Relaxed point defects in YKTe4Cd2 (P-3m1)

Each is one defect in a periodic cell, named by the atoms that it adds and removes. Nearby atoms may have rearranged, and its site needn't be the most stable one. Unless it was free, the lattice is the bulk crystal's, which may come from another functional.

One Te vacancy (Cd14K7Te27Y7, charge +2), relaxed in r2SCAN+rVV10:
55
Lattice="-9.0521 -7.8393 0 -11.3151 3.9197 0 0 0 -15.7797" pbc="T T T"
Te -8.991 -5.256 -14.188
Te -15.899 -1.342 -14.193
Te -9.053 2.675 -14.18
Te -13.546 -5.232 -14.129
Te -11.323 -1.31 -14.083
Te -6.806 -1.281 -14.133
Te -2.281 -1.336 -14.137
Cd -9.733 -4.814 -11.635
Cd -15.145 -0.935 -11.638
Cd -9.039 1.814 -11.622
Cd -13.61 -5.254 -11.362
Cd -6.729 -1.36 -11.367
Cd -2.261 -1.238 -11.374
Cd -11.328 -1.282 -11.279
Te -11.321 -6.52 -10.165
Te -13.576 -2.658 -10.17
Te -9.022 -2.578 -10.183
Te -4.491 -2.615 -10.177
Te -6.76 1.268 -10.174
Te -11.346 1.36 -10.177
K -15.799 -3.966 -7.792
K -11.285 -3.913 -7.801
K -6.785 -3.862 -7.798
K -13.579 -0.025 -7.802
K -9.074 0.023 -7.807
K -4.521 -0.009 -7.789
K -0.062 -0.022 -7.774
Te -13.56 -5.229 -5.518
Te -9.032 -5.235 -5.525
Te -15.863 -1.321 -5.535
Te -11.32 -1.308 -5.533
Te -6.81 -1.288 -5.52
Te -2.28 -1.323 -5.508
Te -9.058 2.631 -5.527
Cd -13.581 -2.603 -4.455
Cd -11.313 1.304 -4.452
Cd -11.295 -6.542 -4.439
Cd -18.103 -2.612 -4.389
Cd -9.065 -2.611 -4.45
Cd -4.559 -2.62 -4.447
Cd -6.784 1.335 -4.444
Te -13.542 -2.612 -1.656
Te -9.064 -2.58 -1.653
Te -4.499 -2.599 -1.654
Te -11.328 1.292 -1.654
Te -11.33 -6.51 -1.645
Te -18.096 -2.611 -1.598
Te -6.792 1.285 -1.649
Y -15.778 -3.956 -0.058
Y -6.787 -3.846 -0.067
Y -0.057 -0.031 -0.058
Y -11.295 -3.909 -0.015
Y -13.579 -0.021 -0.022
Y -9.072 0.015 -0.014
Y -4.527 0.001 -0.016

One Te vacancy (Cd14K7Te27Y7, charge -2), relaxed in r2SCAN+rVV10:
55
Lattice="-9.0521 -7.8393 0 -11.3151 3.9197 0 0 0 -15.7797" pbc="T T T"
Y -6.812 -3.961 -15.775
Y -15.882 -3.921 -15.731
Y -11.304 -3.929 -15.747
Y -13.653 -0.046 -15.678
Y -9.071 0.039 -15.691
Y -4.53 -0.017 -15.732
Y -11.296 3.899 -15.727
Te -13.58 -5.24 -14.117
Te -9.061 -5.237 -14.139
Te -15.93 -1.351 -14.052
Te -11.341 -1.328 -14.1
Te -6.803 -1.343 -14.121
Te -2.274 -1.319 -14.097
Te -9.052 2.615 -14.054
Cd -8.34 -5.09 -11.259
Cd -6.736 -1.381 -11.251
Cd -13.413 -5.183 -11.245
Cd -16.946 -1.888 -11.217
Cd -2.257 -1.297 -11.208
Cd -11.553 -1.206 -11.242
Cd -17.785 -4.637 -11.007
Te -10.975 -6.424 -10.392
Te -4.489 -2.844 -10.376
Te -13.946 -2.522 -10.402
Te -9.188 -2.478 -10.262
Te -11.134 1.442 -10.325
Te -6.603 1.229 -10.238
K -11.44 -3.862 -8.058
K -6.832 -3.854 -8.051
K -4.345 -0.088 -8.071
K -15.841 -4.007 -7.954
K -20.299 -3.902 -7.966
K -13.503 0.015 -8.024
K -8.994 0.06 -7.97
Te -13.563 -5.251 -5.574
Te -9.065 -5.206 -5.617
Te -15.844 -1.315 -5.624
Te -11.316 -1.315 -5.574
Te -6.764 -1.306 -5.584
Te -2.239 -1.325 -5.557
Te -9.059 2.6 -5.536
Cd -18.116 -2.59 -4.477
Cd -11.294 -6.542 -4.436
Cd -13.584 -2.622 -4.443
Cd -9.036 -2.595 -4.445
Cd -4.52 -2.631 -4.449
Cd -11.313 1.279 -4.395
Cd -6.77 1.303 -4.427
Te -18.118 -2.635 -1.683
Te -11.313 -6.549 -1.635
Te -13.597 -2.621 -1.637
Te -9.064 -2.575 -1.647
Te -4.529 -2.625 -1.643
Te -11.367 1.276 -1.597
Te -6.793 1.293 -1.626

One Te vacancy (Cd14K7Te27Y7, charge -1, atomic moments summing to 0.5 μB), relaxed in r2SCAN+rVV10:
55
Lattice="-9.0521 -7.8393 0 -11.3151 3.9197 0 0 0 -15.7797" pbc="T T T"
Y -6.798 -3.952 -15.772
Y -15.865 -3.905 -15.751
Y -11.307 3.91 -15.75
Y -11.308 -3.928 -15.741
Y -13.634 -0.032 -15.697
Y -9.062 0.015 -15.716
Y -4.538 -0.009 -15.739
Te -13.584 -5.232 -14.117
Te -9.045 -5.243 -14.115
Te -15.909 -1.342 -14.056
Te -11.332 -1.32 -14.099
Te -6.804 -1.334 -14.116
Te -2.273 -1.314 -14.11
Te -9.056 2.621 -14.078
Cd -8.421 -5.264 -11.275
Cd -13.394 -5.154 -11.274
Cd -16.84 -1.857 -11.27
Cd -6.759 -1.325 -11.265
Cd -2.291 -1.347 -11.262
Cd -11.469 -1.224 -11.265
Cd -17.864 -4.696 -11.203
Te -11.023 -6.485 -10.364
Te -4.545 -2.838 -10.356
Te -13.886 -2.505 -10.383
Te -9.131 -2.595 -10.287
Te -6.658 1.331 -10.277
Te -11.154 1.457 -10.319
K -11.418 -3.88 -8.02
K -6.817 -3.855 -7.963
K -4.415 -0.066 -8.042
K -13.52 0.031 -7.986
K -8.999 0.022 -7.973
K -15.822 -3.97 -7.913
K -20.346 -3.923 -7.894
Te -13.557 -5.243 -5.56
Te -9.057 -5.202 -5.596
Te -15.837 -1.308 -5.596
Te -11.307 -1.307 -5.569
Te -6.767 -1.29 -5.562
Te -2.252 -1.314 -5.539
Te -9.051 2.602 -5.544
Cd -18.109 -2.595 -4.469
Cd -11.286 -6.532 -4.43
Cd -13.571 -2.614 -4.444
Cd -9.035 -2.589 -4.439
Cd -4.524 -2.622 -4.438
Cd -11.31 1.291 -4.404
Cd -6.766 1.32 -4.422
Te -18.117 -2.626 -1.675
Te -11.319 -6.536 -1.628
Te -13.58 -2.61 -1.633
Te -9.063 -2.592 -1.635
Te -4.526 -2.619 -1.633
Te -11.349 1.283 -1.601
Te -6.799 1.305 -1.621

One interstitial Te atom (Cd14K7Te29Y7, charge -2), relaxed in r2SCAN+rVV10:
57
Lattice="-9.0521 -7.8393 0 -11.3151 3.9197 0 0 0 -15.7797" pbc="T T T"
Y -6.779 -4.169 -15.459
Y -20.176 -3.78 -15.441
Y -16.079 -3.81 -15.436
Te -11.321 -1.304 -14.354
Te -13.681 -5.246 -14.176
Te -9.619 -4.865 -14.179
Te -6.73 -1.398 -14.162
Te -2.248 -1.209 -14.168
Te -15.26 -1.033 -14.168
Te -9.061 1.975 -14.154
Te -18.129 -2.593 -13.565
Cd -11.311 -1.314 -11.555
Cd -8.992 -5.255 -11.425
Cd -13.531 -5.236 -11.389
Cd -15.877 -1.338 -11.409
Cd -6.807 -1.284 -11.378
Cd -2.29 -1.34 -11.381
Cd -9.047 2.648 -11.391
Te -11.281 -6.551 -10.253
Te -13.539 -2.605 -10.297
Te -9.076 -2.6 -10.292
Te -11.324 1.271 -10.297
Te -4.553 -2.622 -10.242
Te -6.764 1.325 -10.242
Te -18.088 -2.622 -9.967
K -15.752 -3.934 -7.877
K -11.306 -3.916 -7.933
K -6.819 -3.849 -7.883
K -13.578 -0.012 -7.934
K -9.062 0.008 -7.942
K -4.511 0.005 -7.921
K -11.356 3.857 -7.885
Te -13.542 -5.239 -5.553
Te -9.06 -5.249 -5.61
Te -15.86 -1.283 -5.606
Te -11.316 -1.301 -5.554
Te -6.791 -1.261 -5.57
Te -2.288 -1.323 -5.558
Te -9.025 2.621 -5.607
Cd -13.598 -2.609 -4.461
Cd -9.031 -2.621 -4.471
Cd -11.301 1.339 -4.458
Cd -11.287 -6.547 -4.395
Cd -18.103 -2.606 -4.438
Cd -4.555 -2.612 -4.405
Cd -6.779 1.343 -4.392
Te -9.019 -2.914 -1.716
Te -18.121 -2.621 -1.651
Te -13.882 -2.476 -1.707
Te -11.061 1.501 -1.699
Te -11.25 -6.623 -1.624
Te -4.654 -2.616 -1.632
Te -6.758 1.425 -1.62
Y -11.615 -3.863 -0.284
Y -8.969 -0.271 -0.252
Y -13.401 0.235 -0.269
Y -4.545 0.006 -0.054

One interstitial Te atom (Cd14K7Te29Y7, charge -1, atomic moments summing to 0.7 μB), relaxed in r2SCAN+rVV10:
57
Lattice="-9.0521 -7.8393 0 -11.3151 3.9197 0 0 0 -15.7797" pbc="T T T"
Y -6.793 -4.015 -15.686
Y -8.886 -7.69 -15.528
Y -16.052 -3.805 -15.538
Te -11.304 -1.336 -14.312
Te -13.685 -5.241 -14.196
Te -6.75 -1.379 -14.162
Te -2.236 -1.258 -14.184
Te -9.664 -5.015 -14.079
Te -15.208 -1.185 -14.071
Te -9.066 2.145 -14.111
Te -18.112 -2.235 -13.709
Cd -11.321 -1.331 -11.51
Cd -13.553 -5.252 -11.411
Cd -6.795 -1.31 -11.372
Cd -2.27 -1.345 -11.398
Cd -9.059 -5.246 -11.284
Cd -15.817 -1.331 -11.279
Cd -9.048 2.587 -11.333
Te -9.069 -2.594 -10.27
Te -11.334 1.251 -10.283
Te -11.33 -6.58 -10.228
Te -13.516 -2.651 -10.249
Te -4.535 -2.612 -10.237
Te -6.758 1.295 -10.239
Te -18.093 -2.656 -10.066
K -15.774 -3.952 -7.878
K -11.305 -3.931 -7.899
K -6.809 -3.881 -7.9
K -13.573 -0.015 -7.918
K -9.061 0.001 -7.924
K -4.519 -0.006 -7.886
K -11.347 3.856 -7.888
Te -9.061 -5.25 -5.612
Te -15.858 -1.294 -5.617
Te -6.79 -1.271 -5.57
Te -2.272 -1.323 -5.554
Te -9.028 2.604 -5.603
Te -13.557 -5.245 -5.541
Te -11.32 -1.3 -5.546
Cd -18.103 -2.618 -4.485
Cd -13.6 -2.612 -4.48
Cd -9.032 -2.625 -4.507
Cd -4.547 -2.617 -4.453
Cd -11.296 1.332 -4.457
Cd -11.292 -6.545 -4.418
Cd -6.787 1.331 -4.394
Te -9.051 -2.794 -1.729
Te -18.118 -2.598 -1.709
Te -4.588 -2.608 -1.667
Te -13.827 -2.523 -1.709
Te -11.125 1.486 -1.68
Te -11.251 -6.616 -1.638
Te -6.775 1.411 -1.617
Y -11.556 -3.883 -0.265
Y -8.999 -0.181 -0.177
Y -13.422 0.17 -0.235
Y -4.541 0.005 -0.049

One interstitial Y atom (Cd14K7Te28Y8, charge +3), loosely relaxed in r2SCAN+rVV10:
57
Lattice="-9.0521 -7.8393 0 -11.3151 3.9197 0 0 0 -15.7797" pbc="T T T"
Y -9.049 -0.079 -15.774
Y -4.592 0.041 -15.774
Te -9.047 -5.304 -14.11
Te -13.602 -5.219 -14.105
Te -15.821 -1.29 -14.111
Te -11.307 -1.337 -14.104
Te -6.786 -1.316 -14.075
Te -2.195 -1.267 -14.105
Te -9.12 2.648 -14.107
Y -11.311 3.919 -12.325
Cd -15.837 -1.411 -11.351
Cd -13.481 -5.157 -11.342
Cd -9.052 -4.788 -11.302
Cd -2.639 -1.523 -11.291
Cd -11.435 -1.261 -11.342
Cd -6.796 -1.309 -11.305
Cd -8.667 2.387 -11.298
Te -11.189 -6.594 -10.366
Te -18.217 -2.679 -10.371
Te -11.306 1.443 -10.367
Te -4.694 -2.771 -10.083
Te -13.593 -2.606 -10.149
Te -9.127 -2.38 -10.093
Te -6.55 1.243 -10.085
K -11.341 -3.956 -7.807
K -15.875 -3.891 -7.807
K -13.547 0.011 -7.804
K -0.007 -0.002 -7.757
K -6.898 -3.948 -7.749
K -4.454 -0.071 -7.737
K -9.025 0.098 -7.744
Te -13.607 -5.232 -5.51
Te -9.087 -5.224 -5.471
Te -15.847 -1.28 -5.515
Te -11.305 -1.317 -5.516
Te -6.793 -1.308 -5.462
Te -2.257 -1.324 -5.465
Te -9.045 2.634 -5.469
Cd -11.348 -6.533 -4.454
Cd -18.106 -2.58 -4.459
Cd -13.585 -2.604 -4.477
Cd -11.298 1.295 -4.456
Cd -9.058 -2.603 -4.405
Cd -4.531 -2.609 -4.397
Cd -6.792 1.307 -4.4
Te -13.573 -2.605 -1.657
Te -11.389 -6.504 -1.639
Te -9.047 -2.665 -1.59
Te -18.038 -2.555 -1.643
Te -4.469 -2.579 -1.584
Te -11.289 1.234 -1.64
Te -6.834 1.335 -1.586
Y -9.048 -7.833 -0.339
Y -15.8 -3.875 -0.01
Y -11.371 -3.907 -0.009
Y -6.718 -3.882 -0.005
Y -13.552 -0.053 -0.005

One interstitial Y atom (Cd14K7Te28Y8, charge +2, atomic moments summing to 0.6 μB), loosely relaxed in r2SCAN+rVV10:
57
Lattice="-9.0521 -7.8393 0 -11.3151 3.9197 0 0 0 -15.7797" pbc="T T T"
Te -13.599 -5.215 -14.109
Te -9.056 -5.2 -14.101
Te -15.825 -1.296 -14.118
Te -11.317 -1.329 -14.112
Te -6.773 -1.311 -14.102
Te -2.28 -1.313 -14.088
Te -9.024 2.578 -14.106
Y -20.343 -3.922 -12.387
Cd -15.86 -1.422 -11.353
Cd -13.453 -5.17 -11.341
Cd -9.053 -4.793 -11.303
Cd -2.636 -1.516 -11.285
Cd -6.799 -1.307 -11.334
Cd -11.433 -1.23 -11.344
Cd -8.669 2.389 -11.302
Te -11.179 -6.6 -10.356
Te -18.226 -2.684 -10.363
Te -11.315 1.456 -10.356
Te -13.594 -2.605 -10.165
Te -4.705 -2.77 -10.092
Te -9.127 -2.377 -10.101
Te -6.547 1.24 -10.093
K -11.341 -3.963 -7.828
K -6.903 -3.952 -7.763
K -15.882 -3.888 -7.827
K -4.448 -0.069 -7.752
K -13.545 0.012 -7.823
K -0.006 -0.001 -7.776
K -9.029 0.104 -7.761
Te -13.607 -5.229 -5.523
Te -9.091 -5.23 -5.479
Te -15.849 -1.284 -5.524
Te -11.307 -1.318 -5.528
Te -6.794 -1.307 -5.474
Te -2.255 -1.324 -5.476
Te -9.053 2.635 -5.477
Cd -13.585 -2.604 -4.465
Cd -11.357 -6.536 -4.421
Cd -18.108 -2.579 -4.432
Cd -9.059 -2.61 -4.409
Cd -4.528 -2.607 -4.397
Cd -11.302 1.29 -4.426
Cd -6.797 1.312 -4.402
Te -13.578 -2.606 -1.653
Te -11.33 -6.526 -1.623
Te -9.049 -2.657 -1.602
Te -18.074 -2.58 -1.63
Te -4.482 -2.58 -1.592
Te -11.302 1.282 -1.627
Te -6.821 1.325 -1.596
Y -20.342 -3.918 -0.083
Y -15.818 -3.879 -0.017
Y -11.361 -3.92 -0.012
Y -6.733 -3.897 -0.01
Y -9.063 -0.064 -0.008
Y -13.547 -0.037 -0.011
Y -4.557 0.048 -0.004

One interstitial Cd atom (Cd15K7Te28Y7, charge +2), relaxed in r2SCAN+rVV10:
57
Lattice="-9.0521 -7.8393 0 -11.3151 3.9197 0 0 0 -15.7797" pbc="T T T"
Te -11.309 -1.312 -14.163
Te -13.567 -5.22 -14.142
Te -9.11 -5.185 -14.095
Te -15.789 -1.283 -14.095
Te -6.812 -1.293 -14.144
Te -2.264 -1.322 -14.143
Te -9.066 2.539 -14.1
Cd -18.112 -2.62 -13.203
Cd -11.309 -1.314 -11.353
Cd -13.59 -5.226 -11.347
Cd -6.779 -1.321 -11.349
Cd -2.257 -1.296 -11.348
Cd -9.23 -5.124 -11.218
Cd -15.652 -1.205 -11.222
Cd -9.054 2.395 -11.224
Te -18.095 -2.613 -10.356
Te -11.365 -6.554 -10.193
Te -13.518 -2.645 -10.194
Te -4.517 -2.555 -10.194
Te -9.042 -2.55 -10.196
Te -11.37 1.277 -10.2
Te -6.741 1.274 -10.197
K -15.824 -3.929 -7.875
K -6.792 -3.902 -7.874
K -0.018 -0.013 -7.874
K -11.294 -3.927 -7.833
K -13.596 -0.008 -7.832
K -9.059 0.021 -7.835
K -4.528 0.002 -7.804
Te -13.578 -5.223 -5.524
Te -9.038 -5.246 -5.538
Te -15.874 -1.31 -5.54
Te -11.321 -1.305 -5.534
Te -6.799 -1.3 -5.528
Te -2.271 -1.306 -5.523
Te -9.049 2.639 -5.539
Cd -11.309 -6.526 -4.464
Cd -13.594 -2.6 -4.502
Cd -9.056 -2.621 -4.503
Cd -4.537 -2.613 -4.465
Cd -11.308 1.319 -4.5
Cd -6.795 1.321 -4.468
Cd -18.107 -2.608 -4.411
Te -11.333 -6.512 -1.652
Te -9.067 -2.66 -1.685
Te -13.616 -2.569 -1.683
Te -4.499 -2.601 -1.654
Te -11.266 1.328 -1.681
Te -6.788 1.291 -1.657
Te -18.103 -2.604 -1.581
Y -15.795 -3.968 -0.066
Y -11.405 -3.878 -0.093
Y -6.772 -3.845 -0.066
Y -9.044 -0.089 -0.099
Y -0.069 -0.012 -0.066
Y -13.499 0.053 -0.086
Y -4.528 0.001 -0.006

Te in place of one K atom (Cd14K6Te29Y7, charge +1), loosely relaxed in r2SCAN+rVV10:
56
Lattice="-9.0521 -7.8393 0 -11.3151 3.9197 0 0 0 -15.7797" pbc="T T T"
Y -15.793 -3.9 -15.763
Y -11.256 -3.873 -15.757
Te -6.746 -1.288 -14.15
Te -2.217 -1.284 -14.229
Te -13.506 -5.23 -14.104
Te -8.998 -5.192 -14.12
Te -15.794 -1.279 -14.137
Te -11.294 -1.227 -14.122
Te -9.01 2.638 -14.12
Cd -2.474 -1.418 -11.517
Cd -13.852 -5.128 -11.373
Cd -11.347 -1.583 -11.393
Cd -15.895 -1.323 -11.353
Cd -6.808 -1.312 -11.376
Cd -8.894 -5.179 -11.334
Cd -8.971 2.725 -11.341
Te -11.251 -6.547 -10.366
Te -11.33 1.362 -10.361
Te -13.61 -2.615 -10.154
Te -9.045 -2.579 -10.179
Te -4.591 -2.636 -10.212
Te -6.832 1.268 -10.174
Te -18.077 -2.603 -10.142
Te -1.123 -0.633 -8.439
K -11.292 -3.976 -7.848
K -6.83 -3.96 -7.81
K -15.9 -3.925 -7.814
K -13.644 -0.005 -7.815
K -4.574 -0.029 -7.842
K -9.123 0.06 -7.839
Te -9.05 -5.241 -5.561
Te -9.074 2.645 -5.57
Te -13.588 -5.227 -5.537
Te -15.844 -1.301 -5.509
Te -11.32 -1.313 -5.536
Te -6.82 -1.276 -5.537
Te -2.173 -1.24 -5.4
Cd -4.558 -2.587 -4.494
Cd -6.843 1.357 -4.453
Cd -11.3 -6.402 -4.39
Cd -9.054 -2.659 -4.45
Cd -18.132 -2.611 -4.449
Cd -13.577 -2.613 -4.439
Cd -11.206 1.273 -4.408
Te -4.489 -2.576 -1.682
Te -11.272 -6.482 -1.604
Te -18.03 -2.586 -1.642
Te -13.527 -2.62 -1.632
Te -9.024 -2.573 -1.637
Te -11.273 1.341 -1.622
Te -6.753 1.349 -1.645
Y -13.565 0.007 -0.056
Y -20.288 -3.865 -0.021
Y -6.747 -3.894 -0.025
Y -8.998 0.037 -0.01
Y -4.509 0.018 -0.039

Te in place of one K atom (Cd14K6Te29Y7, charge +3), relaxed in r2SCAN+rVV10:
56
Lattice="-9.0521 -7.8393 0 -11.3151 3.9197 0 0 0 -15.7797" pbc="T T T"
Y -15.849 -3.944 -15.762
Y -11.293 -3.924 -15.751
Y -13.58 0.01 -15.759
Te -6.792 -1.305 -14.214
Te -13.538 -5.236 -14.104
Te -9.033 -5.242 -14.103
Te -15.877 -1.34 -14.131
Te -11.293 -1.251 -14.12
Te -2.262 -1.291 -14.113
Te -9.069 2.58 -14.125
Cd -11.275 -1.488 -11.37
Cd -6.807 -1.319 -11.448
Cd -15.713 -1.196 -11.39
Cd -13.698 -5.209 -11.344
Cd -9.025 -5.245 -11.317
Cd -2.284 -1.312 -11.334
Cd -9.033 2.633 -11.338
Te -13.58 -2.618 -10.226
Te -9.01 -2.617 -10.219
Te -4.56 -2.59 -10.242
Te -6.801 1.261 -10.244
Te -11.17 -6.618 -9.97
Te -18.21 -2.692 -9.967
Te -11.312 1.483 -9.967
K -15.757 -3.95 -7.902
K -6.723 -3.879 -7.873
K -11.325 -3.848 -7.895
K -13.646 -0.061 -7.908
K -9.03 -0.076 -7.888
K -4.614 0.027 -7.898
Te -11.319 3.894 -7.905
Te -2.099 -1.199 -5.884
Te -9.053 -5.352 -5.761
Te -9.19 2.704 -5.821
Te -13.566 -5.183 -5.551
Te -11.342 -1.301 -5.566
Te -6.788 -1.299 -5.561
Te -15.802 -1.343 -5.54
Cd -11.32 -6.531 -4.454
Cd -18.101 -2.601 -4.451
Cd -9.089 -2.528 -4.454
Cd -11.318 1.319 -4.47
Cd -4.733 -2.771 -4.363
Cd -6.664 1.287 -4.441
Cd -13.541 -2.605 -4.342
Te -11.295 -6.515 -1.666
Te -9.061 -2.671 -1.682
Te -18.094 -2.633 -1.669
Te -11.339 1.322 -1.685
Te -6.813 1.323 -1.682
Te -13.573 -2.615 -1.575
Te -4.488 -2.575 -1.641
Y -9.061 -0.001 -0.058
Y -6.789 -3.936 -0.021
Y -4.513 0.029 -0.011
Y -11.311 3.919 -0.003

Te in place of one K atom (Cd14K6Te29Y7, charge -1), loosely relaxed in r2SCAN+rVV10:
56
Lattice="-9.0521 -7.8393 0 -11.3151 3.9197 0 0 0 -15.7797" pbc="T T T"
Y -9.024 -7.777 -15.755
Y -11.278 -3.85 -15.768
Y -9.014 0.054 -15.754
Te -13.571 -5.169 -14.185
Te -15.811 -1.259 -14.167
Te -2.259 -1.25 -14.172
Te -8.99 2.686 -14.155
Te -9.009 -5.158 -14.131
Te -11.298 -1.252 -14.132
Te -6.748 -1.252 -14.128
Cd -13.553 -5.265 -11.395
Cd -15.889 -1.304 -11.366
Cd -2.357 -1.209 -11.353
Cd -8.866 2.724 -11.352
Cd -9.026 -5.178 -11.321
Cd -11.35 -1.34 -11.322
Cd -6.79 -1.288 -11.321
Te -11.262 1.418 -10.632
Te -11.3 -6.453 -10.309
Te -13.615 -2.652 -10.302
Te -4.536 -2.61 -10.259
Te -18.105 -2.563 -10.202
Te -9.054 -2.55 -10.205
Te -6.725 1.301 -10.18
K -9.295 0.21 -7.953
K -11.274 -3.982 -7.92
K -15.932 -3.948 -7.875
K -6.813 -3.915 -7.887
K -13.786 -0.359 -7.865
Te -12.161 2.403 -7.898
K -4.188 -0.108 -7.849
Te -13.558 -5.219 -5.586
Te -9.021 -5.241 -5.602
Te -6.783 -1.261 -5.631
Te -11.284 -1.355 -5.533
Te -15.896 -1.345 -5.454
Te -8.978 2.595 -5.476
Te -2.18 -1.257 -5.167
Cd -8.984 -2.662 -4.473
Cd -13.562 -2.621 -4.454
Cd -4.588 -2.61 -4.48
Cd -11.273 -6.381 -4.409
Cd -18.179 -2.668 -4.421
Cd -11.172 1.226 -4.412
Cd -6.742 1.317 -4.434
Te -13.537 -2.552 -1.653
Te -9.025 -2.536 -1.652
Te -4.5 -2.55 -1.663
Te -11.274 -6.442 -1.613
Te -18.102 -2.542 -1.629
Te -6.757 1.343 -1.638
Te -11.258 1.367 -1.6
Y -15.814 -3.861 -0.042
Y -6.762 -3.847 -0.013
Y -13.55 0.063 -0.016
Y -4.497 0.057 -0.021

Te in place of one K atom (Cd14K6Te29Y7, charge +2, atomic moments summing to 0.6 μB), loosely relaxed in r2SCAN+rVV10:
56
Lattice="-9.0521 -7.8393 0 -11.3151 3.9197 0 0 0 -15.7797" pbc="T T T"
Y -6.785 -3.91 -15.767
Y -13.583 -0.031 -15.771
Y -15.858 -3.925 -15.737
Y -4.5 0.057 -15.724
Te -9.062 -5.217 -14.151
Te -11.274 -1.289 -14.189
Te -6.783 -1.288 -14.161
Te -13.531 -5.169 -14.12
Te -15.849 -1.311 -14.125
Te -2.227 -1.328 -14.127
Te -9.089 2.573 -14.121
Cd -11.339 -1.934 -11.547
Cd -9.035 -5.199 -11.358
Cd -6.801 -1.266 -11.388
Cd -15.883 -1.221 -11.352
Cd -2.393 -1.163 -11.362
Cd -13.711 -5.186 -11.335
Cd -9.043 2.718 -11.339
Te -11.36 -6.408 -10.275
Te -18.127 -2.558 -10.185
Te -13.65 -2.569 -10.206
Te -9.026 -2.575 -10.206
Te -4.553 -2.553 -10.235
Te -6.868 1.314 -10.23
Te -11.396 1.687 -9.867
K -15.883 -3.958 -7.888
K -11.284 -3.926 -7.884
K -6.738 -3.909 -7.89
K -13.653 -0.072 -7.884
K -9.077 -0.002 -7.87
K -4.519 0.047 -7.944
Te -11.392 3.779 -7.897
Te -1.893 -1.176 -5.94
Te -8.956 -5.262 -5.618
Te -13.522 -5.245 -5.572
Te -11.325 -1.337 -5.57
Te -6.743 -1.291 -5.59
Te -15.803 -1.375 -5.534
Te -8.947 2.554 -5.509
Cd -11.231 -6.452 -4.474
Cd -9.044 -2.612 -4.503
Cd -18.082 -2.69 -4.418
Cd -13.526 -2.665 -4.397
Cd -11.18 1.23 -4.428
Cd -6.663 1.284 -4.393
Cd -5.074 -2.973 -4.205
Te -11.299 -6.565 -1.686
Te -9.015 -2.615 -1.701
Te -11.336 1.306 -1.658
Te -18.083 -2.597 -1.635
Te -13.605 -2.625 -1.623
Te -4.476 -2.55 -1.598
Te -6.75 1.324 -1.623
Y -11.286 -3.928 -0.077
Y -9.016 0.004 -0.061
Y -20.351 -3.913 -0.013

Te in place of one K atom (Cd14K6Te29Y7, charge -2, atomic moments summing to 0.6 μB), relaxed in r2SCAN+rVV10:
56
Lattice="-9.0521 -7.8393 0 -11.3151 3.9197 0 0 0 -15.7797" pbc="T T T"
Y -4.529 -0.017 -15.751
Y -6.794 -3.916 -15.733
Y -9.045 0.007 -15.74
Te -13.598 -5.208 -14.194
Te -11.348 -1.352 -14.2
Te -15.801 -1.303 -14.171
Te -2.257 -1.337 -14.162
Te -9.036 2.631 -14.152
Te -9.081 -5.231 -14.148
Te -6.794 -1.308 -14.075
Cd -13.602 -5.151 -11.396
Cd -11.333 -1.4 -11.397
Cd -15.766 -1.347 -11.366
Cd -9.05 -5.231 -11.322
Cd -6.777 -1.312 -11.256
Cd -2.287 -1.325 -11.34
Cd -9.025 2.571 -11.334
Te -11.315 1.206 -10.468
Te -11.394 -6.5 -10.442
Te -18.044 -2.607 -10.411
Te -4.529 -2.654 -10.205
Te -9.057 -2.609 -10.205
Te -6.752 1.313 -10.201
Te -13.559 -2.613 -10.12
K -11.178 -4.173 -7.88
K -6.928 -4.15 -7.897
K -16.076 -3.912 -7.873
K -4.286 -0.015 -7.913
K -13.424 0.238 -7.896
K -9.193 0.27 -7.907
Te -11.319 3.879 -7.887
Te -6.808 -1.31 -5.669
Te -13.608 -5.235 -5.585
Te -15.833 -1.268 -5.584
Te -11.302 -1.314 -5.582
Te -2.314 -1.312 -5.381
Te -9.046 -5.141 -5.34
Te -8.962 2.576 -5.333
Cd -11.335 -6.494 -4.453
Cd -13.583 -2.609 -4.532
Cd -11.311 1.308 -4.465
Cd -18.073 -2.596 -4.446
Cd -4.597 -2.573 -4.425
Cd -9.03 -2.539 -4.397
Cd -6.753 1.224 -4.388
Te -13.574 -2.617 -1.713
Te -11.332 -6.554 -1.636
Te -18.11 -2.585 -1.626
Te -9.016 -2.572 -1.593
Te -4.567 -2.621 -1.616
Te -11.286 1.306 -1.638
Te -6.762 1.287 -1.591
Y -11.318 -3.93 -0.051
Y -13.574 -0.007 -0.055
Y -15.837 -3.906 -0.035
Y -11.315 3.918 -0.004

Te in place of one Y atom (Cd14K7Te29Y6, charge -1), relaxed in r2SCAN+rVV10:
56
Lattice="-9.0521 -7.8393 0 -11.3151 3.9197 0 0 0 -15.7797" pbc="T T T"
Y -6.87 -3.919 -15.659
Y -11.268 -3.83 -15.653
Y -4.481 -0.065 -15.663
Y -13.656 0.021 -15.667
Y -15.829 -4.014 -15.61
Y -8.979 0.043 -15.643
Te -9.091 -5.329 -14.228
Te -2.161 -1.274 -14.221
Te -9.161 2.665 -14.21
Te -13.518 -5.252 -14.059
Te -15.887 -1.34 -14.066
Te -11.329 -1.238 -14.064
Te -6.763 -1.324 -14.035
Cd -9.059 -5.204 -11.478
Cd -2.281 -1.331 -11.469
Cd -9.019 2.594 -11.462
Cd -13.545 -5.255 -11.263
Cd -15.878 -1.322 -11.27
Cd -11.311 -1.274 -11.267
Cd -6.786 -1.317 -11.228
Te -11.267 -6.567 -10.241
Te -18.155 -2.633 -10.249
Te -13.578 -2.612 -10.203
Te -9.062 -2.638 -10.199
Te -4.496 -2.613 -10.191
Te -6.794 1.319 -10.194
Te -11.304 1.359 -10.238
K -11.314 -3.969 -7.909
K -15.889 -3.898 -7.918
K -6.79 -3.932 -7.9
K -13.533 0.029 -7.91
K -9.066 0.005 -7.898
K -4.509 0.008 -7.896
K 0.001 0 -7.865
Te -13.636 -5.187 -5.593
Te -11.324 -1.363 -5.582
Te -15.785 -1.276 -5.601
Te -9.041 -5.215 -5.515
Te -6.791 -1.297 -5.541
Te -2.28 -1.301 -5.511
Te -9.05 2.598 -5.519
Cd -11.362 -6.489 -4.495
Cd -18.045 -2.588 -4.5
Cd -11.323 1.264 -4.48
Cd -13.581 -2.607 -4.369
Cd -9.05 -2.588 -4.407
Cd -4.545 -2.615 -4.403
Cd -6.777 1.307 -4.39
Te -11.576 -6.314 -1.718
Te -17.807 -2.497 -1.715
Te -11.302 0.973 -1.706
Te -9.053 -7.831 -1.642
Te -13.642 -2.602 -1.569
Te -9.042 -2.573 -1.602
Te -4.573 -2.621 -1.602
Te -6.74 1.282 -1.585
